Relaxed structures: amorphous Ta44Al31La20Si5 oxide

A learned potential made each cell by melting and quenching, and set its density. DFT then relaxed only the atoms.

A cell of the glass (Al8La6O53SiTa12), relaxed in r2SCAN:
80
Lattice="10.3453 0 0 0 10.3453 0 0 0 10.3453" pbc="T T T"
Ta 2.692 0.833 0.039
O 5.519 8.847 0.098
Al 6.918 7.746 0.57
Ta 3.91 7.847 0.632
O 3.687 2.322 0.677
O 3.034 9.558 0.943
O 1.163 1.259 0.963
O 5.861 3.689 1.124
La 9.698 6.201 1.362
O 5.395 6.794 1.404
O 8.468 3.838 1.711
La 3.466 4.523 1.799
O 2.755 6.898 1.827
O 0.953 4.522 2.093
O 7.761 7.416 2.135
Ta 6.93 3.496 2.701
O 7.037 1.515 2.841
O 5.856 9.034 3.067
O 0.59 7.5 3.247
La 1.367 0.432 3.389
O 4.933 3.5 3.395
Ta 6.195 7.206 3.411
O 2.44 2.653 3.542
Al 5.963 0.305 3.642
O 6.934 5.265 3.691
O 10.138 2.294 3.856
Ta 0.66 4.017 3.924
O 4.429 6.795 3.88
Ta 2.398 7.288 3.853
O 4.371 0.948 3.993
O 2.733 9.069 4.004
Si 3.936 2.498 4.158
O 2.373 5.174 4.22
O 9.526 5.178 4.2
O 9.56 10.061 4.23
O 7.753 3.095 4.632
Ta 8.52 1.244 4.748
O 6.901 0.311 5.149
Al 7.964 4.757 5.243
O 7.115 7.578 5.152
La 9.763 7.823 5.394
O 4.103 2.836 5.713
O 1.685 7.06 5.683
O 0.945 4.084 5.924
O 1.739 0.887 5.973
Al 2.195 5.374 6.116
O 4.658 8.708 6.361
O 9.181 1.386 6.451
O 6.63 4.741 6.486
Al 5.047 4.015 6.653
O 8.998 5.187 6.759
La 4.128 0.591 6.919
O 3.832 5.266 6.893
Ta 6.329 8.211 6.891
O 0.096 9.316 7.235
Ta 0.524 0.905 7.388
Al 0.146 4.405 7.627
O 8.414 7.78 7.569
O 5.075 2.757 7.899
O 1.601 5.396 7.948
O 6.477 9.845 7.869
O 6.082 6.764 8.017
O 0.328 2.693 8.176
Ta 7.681 5.466 8.348
O 2.172 0.645 8.568
Al 3.247 5.548 8.574
Ta 9.344 8.866 8.926
O 9.746 0.415 9.115
O 6.936 3.963 9.104
O 9.447 4.773 9.135
O 4.648 0.77 9.412
O 3.399 7.12 9.393
Al 6.321 10.235 9.605
O 4.013 4.444 9.694
Ta 5.312 2.762 9.781
O 7.755 6.498 9.992
O 0.026 7.874 10.023
O 6.887 1.539 10.055
La 9.086 2.545 10.074
O 7.833 9.199 10.108

A cell of the glass (Al9La5O53SiTa12), relaxed in r2SCAN:
80
Lattice="10.2902 0 0 0 10.2902 0 0 0 10.2902" pbc="T T T"
Ta 7.865 8.783 0.006
Al 8.867 1.519 0.275
O 6.104 8.733 0.622
O 0.65 5.109 0.733
O 8.516 7.194 0.69
O 3.253 3.889 1.028
O 8.624 10.198 1.111
O 5.812 4.421 1.404
O 0.928 7.437 1.447
O 8.603 2.636 1.618
Ta 4.284 5.461 1.58
O 4.686 1.56 1.652
La 8.056 4.956 1.699
O 3.62 9.087 1.833
O 1.409 2.587 1.96
Al 0.934 5.846 2.467
Ta 3.312 2.302 2.572
O 5.272 6.835 2.622
Ta 5.295 8.745 2.696
O 0.027 0.59 2.778
O 10.062 4.466 3.047
O 2.693 5.769 2.985
O 6.888 9.667 2.985
Al 8.546 0.022 3.103
Ta 10.102 2.512 3.239
La 1.464 9.123 3.254
O 3.878 3.629 3.729
O 2.76 0.925 3.754
O 7.812 6.497 3.817
O 0.47 6.814 3.987
O 8.487 1.648 4.081
O 9.194 8.965 4.108
O 6.965 4.079 4.404
O 4.654 9.083 4.43
O 5.744 1.511 4.583
Al 3.263 5.049 4.567
O 0.944 2.505 4.702
Al 7.116 2.413 4.989
Ta 9.227 7.275 4.951
Ta 6.659 5.7 5.29
O 4.708 5.784 5.297
Al 5.124 0.195 5.423
Al 2.079 1.232 5.442
O 1.227 9.964 5.674
O 6.98 7.666 5.931
O 2.325 4.818 6.027
O 8.614 5.686 6.056
O 3.693 0.751 6.274
O 10.128 7.862 6.597
O 7.439 2.453 6.744
O 6.383 10.06 6.756
O 1.835 2.127 6.998
Al 1.25 3.773 6.984
O 9.833 3.668 7.213
O 6.489 5.154 7.168
Si 6.382 8.441 7.224
O 9.313 0.304 7.325
Ta 0.446 9.461 7.384
Al 7.684 0.931 7.543
O 4.964 7.85 7.742
Ta 8.379 4.61 7.837
La 4.023 5.477 7.764
Ta 3.349 1.428 8.132
O 4.372 3.061 8.196
O 2.078 9.967 8.32
O 7.433 8.473 8.465
O 1.842 4.27 8.639
O 9.432 5.878 8.787
O 4.719 0.446 8.967
O 1.899 7.135 8.967
O 7.632 1.036 9.337
O 9.973 8.696 9.32
O 7.615 3.961 9.452
La 3.735 8.724 9.727
O 2.591 1.874 9.86
O 10.258 2.319 9.867
Ta 0.335 6.969 9.897
La 5.744 2.485 10.076
Ta 1.443 3.361 10.265
O 4.185 6.289 10.257

A cell of the glass (Al8La5O51Si2Ta11), relaxed in r2SCAN:
77
Lattice="10.1875 0 0 0 10.1875 0 0 0 10.1875" pbc="T T T"
O 9.271 5.474 0.004
La 9.732 0.36 0.396
O 7.117 0.315 0.494
La 3.411 0.958 0.472
O 5.622 7.517 0.549
Al 8.789 3.863 0.592
O 2.691 6.465 0.796
O 8.33 8.286 0.788
Al 2.002 8.108 0.943
Ta 5.68 3.936 1.009
Ta 6.538 8.868 1.444
O 7.13 4.949 1.519
O 5.692 2.39 2.12
O 4.359 4.67 2.103
O 1.81 9.4 2.087
O 5.104 9.96 2.123
Al 2.746 5.316 2.166
O 9.178 3.599 2.301
O 0.574 1.459 2.434
O 1.684 3.951 2.493
Si 0.391 3.056 2.908
O 3.21 1.39 3.144
O 7.023 8.203 3.161
Al 1.733 0.402 3.389
O 2.441 6.563 3.371
Ta 5.166 1.259 3.609
O 10.047 6.023 3.649
La 7.905 5.484 3.723
O 6.907 0.669 4.16
Si 1.236 6.305 4.377
O 0.302 2.925 4.524
Al 7.23 9.176 4.629
O 5.019 2.83 4.769
O 4.506 0.109 5.09
O 8.868 9.438 5.13
O 1.516 0.47 5.166
O 7.66 3.607 5.19
La 2.625 2.774 5.44
O 5.956 5.712 5.384
O 1.804 5.168 5.488
O 0.924 7.4 5.58
La 8.979 1.595 5.869
O 8.268 6.998 5.869
O 6.206 8.666 6.013
Ta 6.052 3.882 6.186
Al 9.603 8.196 6.192
Ta 6.676 6.824 6.932
Ta 4.583 9.638 6.873
O 4.198 3.872 7.054
O 2.874 8.84 7.077
O 3.472 1.082 7.196
O 0.893 2.049 7.206
Ta 1.341 6.006 7.21
O 0.007 9.503 7.248
Ta 1.644 0.18 7.306
O 6.627 2.318 7.255
O 6.701 5.052 7.651
O 10.081 7.076 7.814
O 0.645 4.493 7.911
O 5.032 7.565 7.92
O 2.797 6.262 8.277
O 5.54 0.079 8.431
O 8.523 0.969 8.482
O 7.675 7.492 8.46
Al 0.941 2.966 8.77
Al 4.013 3.695 8.767
Ta 6.839 1.472 9.001
O 1.543 0.496 9.235
O 2.542 3.086 9.427
Ta 4.151 7.001 9.546
Ta 9.163 7.184 9.617
O 5.013 2.52 9.708
O 4.738 5.072 9.703
O 3.335 8.677 10.04
O 9.994 2.729 10.057
O 7.358 3.062 10.072
O 0.53 8.162 10.179

A cell of the glass (Al8La6O53SiTa12), relaxed in r2SCAN:
80
Lattice="10.3453 0 0 0 10.3453 0 0 0 10.3453" pbc="T T T"
La 0.022 5.121 0.092
O 2.591 9.066 0.064
O 8.177 6.226 0.237
O 2.577 5.758 0.712
O 7.377 0.203 0.945
Ta 7.622 2.227 1.148
O 0.842 2.955 1.156
Ta 1.025 9.073 1.311
O 4.419 7.759 1.619
O 1.547 0.623 1.734
Al 7.84 6.649 1.879
Al 2.958 6.657 2.204
O 7.231 8.335 2.266
O 8.857 1.421 2.427
O 9.81 9.098 2.351
O 6.789 3.109 2.499
O 9.382 6.01 2.522
Al 8.28 9.913 2.468
O 6.392 5.991 2.626
O 1.974 8.076 2.659
Ta 1.062 2.089 2.978
O 1.785 5.571 3.203
Ta 5.597 7.706 3.247
O 2.708 2.591 3.443
La 4.747 4.059 3.541
O 4.077 6.461 3.644
O 10.246 3.539 3.707
Ta 0.097 5.45 3.931
O 7.9 10.057 4.288
O 4.676 8.9 4.433
O 0.487 0.987 4.455
La 8.006 2.609 4.691
O 6.964 7.489 4.826
O 6.573 4.54 4.951
O 0.261 7.076 5.044
O 5.641 2.243 5.124
La 2.58 7.736 5.075
O 8.996 5.157 5.421
O 3.97 4.554 5.715
Al 7.328 5.96 5.729
Ta 7.98 8.986 5.846
O 2.303 9.909 5.956
La 4.552 0.7 6.184
O 1.301 5.042 6.243
Ta 0.964 0.89 6.334
Al 5.597 4.024 6.5
O 9.654 2.168 6.623
O 2.149 2.293 6.553
O 9.611 9.656 6.685
Ta 10.194 6.086 6.844
O 8.378 7.196 6.795
O 6.668 9.676 6.889
Al 2.819 3.998 6.962
O 6.198 5.666 7.105
O 7.259 3.275 7.223
O 4.457 3.157 7.642
O 0.541 7.547 7.821
O 0.97 0.313 8.242
Ta 8.812 2.892 8.168
O 9.399 4.956 8.193
O 5.2 0.85 8.436
O 2.485 4.851 8.566
O 8.206 1.207 8.782
Ta 10.079 9.143 8.765
La 6.806 6.853 8.905
O 0.362 2.825 9.018
O 8.222 9.008 9.022
Al 4.625 2.521 9.31
Ta 6.671 0.131 9.383
O 4.288 6.725 9.373
Si 3.509 5.316 9.744
O 5.644 8.9 9.736
O 3.02 1.839 9.788
Ta 1.249 1.592 10.109
O 4.551 4.152 10.146
O 10.322 0.027 10.33
O 6.044 1.903 10.337
O 8.501 3.392 10.289
O 0.202 7.917 10.277
Al 4.103 8.251 10.302

A cell of the glass (Al9La5O53SiTa12), relaxed in r2SCAN:
80
Lattice="10.2902 0 0 0 10.2902 0 0 0 10.2902" pbc="T T T"
Ta 1.434 2.023 0.016
O 6.449 9.436 0.374
La 1.225 6.036 0.493
O 9.505 7.465 0.489
Al 5.557 7.825 0.549
O 0.848 3.67 0.638
O 7.011 2.447 0.657
Ta 8.758 3.03 0.67
O 9.897 1.475 0.764
O 2.059 0.41 0.898
O 8.61 4.984 0.95
O 4.765 1.28 1.186
O 4.801 3.759 1.762
O 4.472 9.049 1.805
Al 5.878 10.269 1.828
O 5.592 6.743 1.984
O 1.569 8.278 2.001
O 2.925 6.026 2.332
Ta 2.825 9.661 2.296
Al 4.558 5.364 2.441
La 9.34 8.693 2.577
O 8.978 3.349 2.722
Al 4.599 2.244 2.768
Al 8.936 5.202 2.851
O 0.322 5.893 2.895
O 6.972 9.157 2.922
O 8.001 6.735 3.11
O 3.111 1.03 3.337
O 5.921 1.086 3.294
Ta 1.805 6.841 3.748
O 8.859 0.895 3.812
Ta 6.311 7.313 3.886
O 3.008 8.59 4.11
O 3.917 3.216 4.156
O 5.047 5.692 4.156
O 0.491 8.125 4.315
O 0.795 2.555 4.472
Ta 7.156 0.169 4.645
Ta 9.058 2.67 4.579
O 8.663 4.641 4.716
O 5.419 8.928 4.79
Ta 2.51 2.037 5.062
O 2.512 5.763 5.12
O 8.337 9.085 5.119
O 7.295 2.207 5.243
Al 4.115 4.591 5.427
O 6.953 6.771 5.513
O 2.003 0.291 5.755
Ta 3.758 9.485 5.794
O 4.285 1.101 5.903
Al 8.288 5.798 6.066
O 2.776 3.441 6.315
O 9.897 6.435 6.276
O 6.575 0.349 6.459
O 5.452 3.73 6.46
La 10.273 8.809 6.488
Al 5.761 1.966 6.618
O 9.635 2.803 6.553
O 2.475 8.267 6.794
La 0.939 4.81 7.07
O 4.629 5.985 7.118
O 4.715 8.918 7.384
Al 5.923 4.886 7.742
O 7.613 5.354 7.664
O 9.097 0.43 7.763
Si 9.57 1.942 7.941
Ta 3.654 7.292 8.049
O 8.758 7.964 8.217
La 7.007 9.53 8.413
O 5.671 1.782 8.475
O 0.854 1.943 8.497
O 2.201 6.219 8.546
O 8.776 2.856 9.023
O 10.03 5.445 9.008
O 5.436 4.387 9.345
Ta 8.533 6.544 9.424
O 6.694 7.031 9.705
O 4.094 7.681 9.815
O 3.205 2.622 9.878
Ta 5.157 2.684 10.068

A cell of the glass (Al8La5O51Si2Ta11), relaxed in r2SCAN:
77
Lattice="10.1875 0 0 0 10.1875 0 0 0 10.1875" pbc="T T T"
O 4.287 2.808 0.157
Si 4.741 9.19 0.292
Ta 8.241 2.487 0.432
O 2.054 4.681 0.427
O 6.299 8.97 0.378
O 4.791 5.346 0.592
O 10.038 2.968 0.722
Al 7.735 8.053 0.813
Ta 3.063 6.242 0.896
O 4.111 0.359 0.997
O 3.821 8.075 1.063
O 8.004 0.961 1.277
Si 4.067 1.928 1.512
Al 1.355 3.469 1.454
O 7.191 3.671 1.501
Al 6.248 5.229 1.624
O 7.26 6.621 1.73
O 9.015 8.815 1.78
O 2.466 2.14 1.94
O 1.444 7.048 1.981
La 1.712 9.389 2.074
O 5.092 2.274 2.674
O 3.335 5.86 2.957
Ta 8.464 0.052 3.088
O 0.155 0.681 3.093
O 1.045 4.274 3.056
O 6.775 9.115 3.163
O 5.975 4.951 3.34
Al 6.618 3.112 3.454
O 3.737 9.271 3.64
O 7.592 1.578 3.671
Ta 1.517 6.001 3.703
La 7.668 6.903 4.06
O 8.229 4.002 4.201
Al 5.395 9.286 4.154
O 1.434 8.593 4.54
La 1.122 2.259 4.622
O 10.011 6.658 4.585
O 8.876 9.192 4.687
O 5.759 3.041 5.098
La 4.622 5.335 5.203
Al 2.877 9.354 5.171
O 5.641 7.891 5.301
O 2.308 5.899 5.403
O 2.764 0.885 5.499
O 3.171 3.374 5.48
O 5.252 0.191 5.574
Ta 4.426 2.012 5.878
O 0.212 3.905 5.895
Ta 10.135 8.267 5.862
Ta 8.493 3.999 6.029
O 7.117 5.39 6.191
O 0.275 0.041 6.589
O 8.02 2.325 6.655
O 8.565 7.552 6.69
O 3.409 8.651 6.716
Ta 5.397 8.843 7.14
O 1.078 7.707 7.299
O 4.895 2.321 7.641
La 1.53 4.982 7.674
O 6.732 10.005 7.715
O 9.161 5.035 7.777
O 5.994 7.252 7.808
O 3.985 4.745 7.931
Al 7.476 1.345 7.979
O 1.416 2.414 8.004
Ta 7.763 6.35 8.054
Ta 0.576 0.837 8.238
Al 2.486 8.371 8.318
O 9.028 1.207 8.942
O 4.259 9.116 8.885
Ta 5.151 3.816 9.004
O 6.67 4.965 8.985
O 6.85 2.431 9.222
O 1.598 9.749 9.175
O 2.567 6.879 9.305
O 8.336 7.334 9.493
